Relaxed crystal structures

Al2(BO3)F3 (R32), relaxed in r2SCAN:
{"group": "R32", "cell": {"a": 4.499, "c": 13.375}, "sites": [["Al", "6c", 0, 0, 0.2537], ["B", "3a", 0, 0, 0], ["O", "9d", 0.3071, 0, 0], ["F", "9e", 0.6367, 0, 0.5]]}

Al2(BO3)F3 (P321), relaxed in r2SCAN:
{"group": "P321", "cell": {"a": 4.546, "c": 4.359}, "sites": [["Al", "2d", "1/3", "2/3", 0.2387], ["B", "1a", 0, 0, 0], ["O", "3e", 0.3029, 0, 0], ["F", "3f", 0.6292, 0, 0.5]]}

Al3(BO3)2F3 (R32), relaxed in r2SCAN:
{"group": "R32", "cell": {"a": 4.477, "c": 20.659}, "sites": [["Al", "3a", 0, 0, 0], ["Al", "6c", 0, 0, 0.2218], ["B", "6c", 0, 0, 0.3941], ["O", "18f", 0.3087, 0.0037, 0.3932], ["F", "9e", 0.6367, 0, 0.5]]}

AlB3O6 (Imm2), relaxed in r2SCAN:
{"group": "Imm2", "cell": {"a": 3.146, "b": 7.615, "c": 11.916}, "sites": [["Al", "2b", 0, 0.5, 0.815], ["B", "2a", 0, 0, 0.1137], ["B", "4d", 0, 0.1592, 0.9416], ["O", "2a", 0, 0, 0.2322], ["O", "2a", 0, 0, 0.8866], ["O", "4d", 0, 0.1563, 0.0596], ["O", "4d", 0, 0.3106, 0.8878]]}

AlB2O4F (Cm), relaxed in r2SCAN:
{"group": "Cm", "cell": {"a": 4.419, "b": 12.822, "c": 2.914, "beta": 124.21}, "sites": [["Al", "2a", 0, 0, 0], ["B", "4b", 0.1044, 0.1976, 0.5393], ["O", "4b", 0.0018, 0.0964, 0.5031], ["O", "4b", 0.4046, 0.2172, 0.517], ["F", "2a", 0.5026, 0, 0.4994]]}
